Relaxed surfaces of CoNiLa10ThSb11 (P1)

Miller indices refer to the conventional cell with roughly a = 8.0 Å, b = 8.0 Å, c = 12.3 Å, alpha = 83.7°, beta = 90.0°, gamma = 99.6°. A slab's termination, or an adsorbate's site, needn't be the most stable one. Unless it was free, the lattice is the bulk crystal's, which may come from another functional.

A (-111) slab (2 Co, 20 La, 2 Ni, 22 Sb and 2 Th atoms, net moment 1.9 μB), relaxed in r2SCAN with the first 17 atoms held:
48
Lattice="10.3765 0 0 -4.1012 13.2907 0 0 0 27.3397" pbc="T T F"
Sb 5.249 11.405 11.761
La 2.131 4.647 11.866
Sb 2.017 7.905 12.276
La 9.288 1.41 12.422
Sb -0.976 4.664 12.807
La 2.119 11.177 12.883
Sb 6.167 1.18 13.467
La -1.059 7.831 13.455
La 6.267 4.476 13.85
Sb -0.974 11.044 13.873
La 3.005 0.948 14.323
Sb 6.172 7.716 14.491
La 6.282 10.942 14.855
Sb 3.202 4.116 14.973
La 3.068 7.408 15.375
Sb -0.041 0.873 15.482
Co 5.31 2.261 15.789
Sb -3.207 12.218 7.882
La 0.866 2.108 8.321
La 4.137 11.96 8.827
Sb 0.887 5.287 8.867
Sb 8.295 1.735 9.322
La 0.868 8.41 9.34
La 8.229 4.988 9.837
Sb 1.075 11.674 9.753
Co 0.038 0.012 10.087
Sb -2.085 8.199 10.337
La 5.238 1.594 10.495
Th -2.008 11.455 10.696
Sb 5.179 4.853 10.769
Ni -0.026 6.566 11.062
Sb 2.032 1.393 11.2
La 5.248 8.024 11.494
La -0.046 4.136 15.772
Sb 3.19 10.622 16.009
Sb 0.027 7.269 16.51
Th 7.325 0.558 16.615
Ni 5.239 8.986 16.724
La -0.012 10.513 16.799
Sb 7.278 3.786 16.882
La 7.336 7.034 17.406
Sb 4.139 0.598 17.474
La 4.329 3.877 17.903
Sb -3.048 10.219 17.922
La 1.034 0.036 18.339
Sb 4.311 7.058 18.394
La 4.344 10.185 18.999
Sb 8.545 0.013 19.416

A (110) slab (2 Co, 20 La, 2 Ni, 22 Sb and 2 Th atoms, net moment 1.4 μB), relaxed in r2SCAN with the first 17 atoms held:
48
Lattice="12.2787 0 0 -0.8792 12.2733 0 0 0 25.7284" pbc="T T F"
Sb 5.319 7.542 10.97
La 2.759 5.481 11.306
Sb 0.015 3.62 11.461
La 9.657 1.583 11.762
Sb 6.156 11.808 11.905
La 3.476 9.942 12.27
Sb 0.86 7.883 12.393
Th 10.493 6.021 12.741
Sb 7.864 4.079 12.988
La 5.265 2.061 13.102
Sb 2.553 0.187 13.49
La 11.435 10.421 13.529
Sb 8.83 8.549 13.895
La 6.176 6.696 14.057
Sb 3.683 4.66 14.375
La 0.975 2.818 14.514
Sb 10.652 0.711 14.821
Sb 6.708 10.075 7.827
La 4.182 8.326 8.101
Sb 1.549 6.338 8.336
La 11.27 4.349 8.493
Sb 8.77 2.525 8.797
La 6.279 0.488 8.883
Sb 2.719 10.86 9.231
La 0.041 8.982 9.427
Sb 9.8 6.823 9.715
La 7.069 4.871 10.009
Ni 5.171 10.069 10.042
Sb 4.452 2.974 10.085
La 1.9 1.01 10.5
Co -0.005 6.186 10.469
La 8.036 9.435 10.609
Sb 10.647 11.476 10.568
La 6.989 11.098 14.825
Ni 6.189 3.931 15.18
La 1.829 7.261 15.333
Sb 4.463 9.151 15.342
Sb 11.532 5.299 15.724
Co 0.812 0.026 15.803
La 8.914 3.285 15.887
Sb 6.309 1.374 16.164
La 2.783 11.648 16.378
La 9.696 7.545 16.706
Sb 0.055 9.686 16.691
Sb 7.126 5.648 17.067
La 4.567 3.72 17.285
Sb 1.909 1.833 17.564
Th 10.922 12.258 17.618

A (011) slab (2 Co, 20 La, 2 Ni, 22 Sb and 2 Th atoms, net moment 2.7 μB), relaxed in r2SCAN with the first 17 atoms held:
48
Lattice="8.0472 0 0 -1.3895 13.8395 0 0 0 29.2119" pbc="T T F"
Sb 4.018 8.863 12.095
La 5.351 5.862 12.576
Sb 6.723 2.86 12.732
La 6.639 13.765 13.219
Sb -0.021 10.796 13.412
La 1.318 7.855 13.787
Sb 2.664 4.89 14.084
La 4.003 1.915 14.399
Sb 3.942 12.743 14.813
La 5.366 9.703 14.987
Sb 6.696 6.745 15.467
La 0.011 3.816 15.61
Sb 1.335 0.888 16.039
La 1.151 11.744 16.302
Sb 2.696 8.915 16.633
La 3.89 5.834 16.942
Co 4.065 11.459 17.089
Sb 5.425 8.854 7.869
La 6.643 5.893 8.123
Sb -0.085 2.976 8.47
La 1.216 0.094 8.753
Sb 1.229 11.101 9.04
La 2.588 8.243 9.287
Sb 4.019 5.22 9.632
La 5.295 2.152 10.019
Co 5.328 7.566 10.082
Sb 5.301 13.061 10.298
Th 6.703 10.126 10.504
Ni -0.024 1.514 10.749
Sb -0.142 7.075 10.851
La 1.336 4.119 11.162
Sb 2.549 1.08 11.495
La 2.619 11.938 11.815
Sb 5.342 2.895 17.283
Th 5.315 13.774 17.65
Ni 6.665 5.218 17.837
Sb 6.506 10.76 17.933
La -0.075 7.841 18.275
Sb 1.201 4.784 18.573
La 2.615 1.744 18.736
Sb 2.686 12.642 19.096
La 3.901 9.613 19.453
Sb 5.321 6.554 19.842
La 6.713 3.603 20.024
Sb 0.107 0.747 20.475
La 0.08 11.706 20.487
La 2.557 6.019 21.106
Sb 1.289 8.767 21.159

A (10-1) slab (2 Co, 20 La, 2 Ni, 22 Sb and 2 Th atoms, net moment 0.8 μB), relaxed in r2SCAN with the first 17 atoms held:
48
Lattice="8.0487 0 0 0.0136 14.6976 0 0 0 29.335" pbc="T T F"
Sb 6.768 12.556 12.481
La 6.734 5.113 12.603
Sb 0.034 2.102 13.064
La 8.035 9.559 13.132
Sb 1.323 6.63 13.74
Th 1.388 13.925 13.792
La 2.672 3.711 14.334
Sb 2.725 10.995 14.403
Sb 3.942 0.776 14.932
La 4.039 8.012 14.87
La 5.404 12.58 15.48
Sb 5.406 5.092 15.655
La 6.696 2.142 16.015
Sb 6.567 9.614 16.117
La 0.012 6.723 16.691
Ni 4.01 10.317 16.711
Sb 0.025 14.002 16.729
Sb 4.281 6.418 7.846
La 5.504 3.628 8.445
La 6.768 7.926 8.929
Sb 6.867 0.697 9.072
Sb 7.974 5.134 9.558
La 0.098 12.565 9.577
Sb 1.289 9.669 10.088
La 1.334 2.288 10.179
Ni 5.455 5.852 10.207
La 2.624 6.698 10.563
Sb 2.579 13.991 10.767
Sb 4.035 3.794 11.278
La 3.877 11.026 11.475
Co 0.056 14.623 11.51
Sb 5.36 8.078 11.795
La 5.253 0.793 11.861
Sb 1.25 3.646 17.332
La 1.212 11.07 17.432
La 2.781 0.757 17.811
Sb 2.722 8.236 17.896
Co 6.911 4.337 18.319
Sb 3.982 12.455 18.405
La 3.907 5.172 18.674
Sb 5.473 2.186 19.089
La 5.403 9.586 19.099
La 6.539 13.816 19.501
Sb 6.615 6.653 19.62
Th 8.006 3.92 20.236
Sb 7.917 11.119 20.387
La 1.12 8.143 20.707
Sb 2.366 5.424 21.432
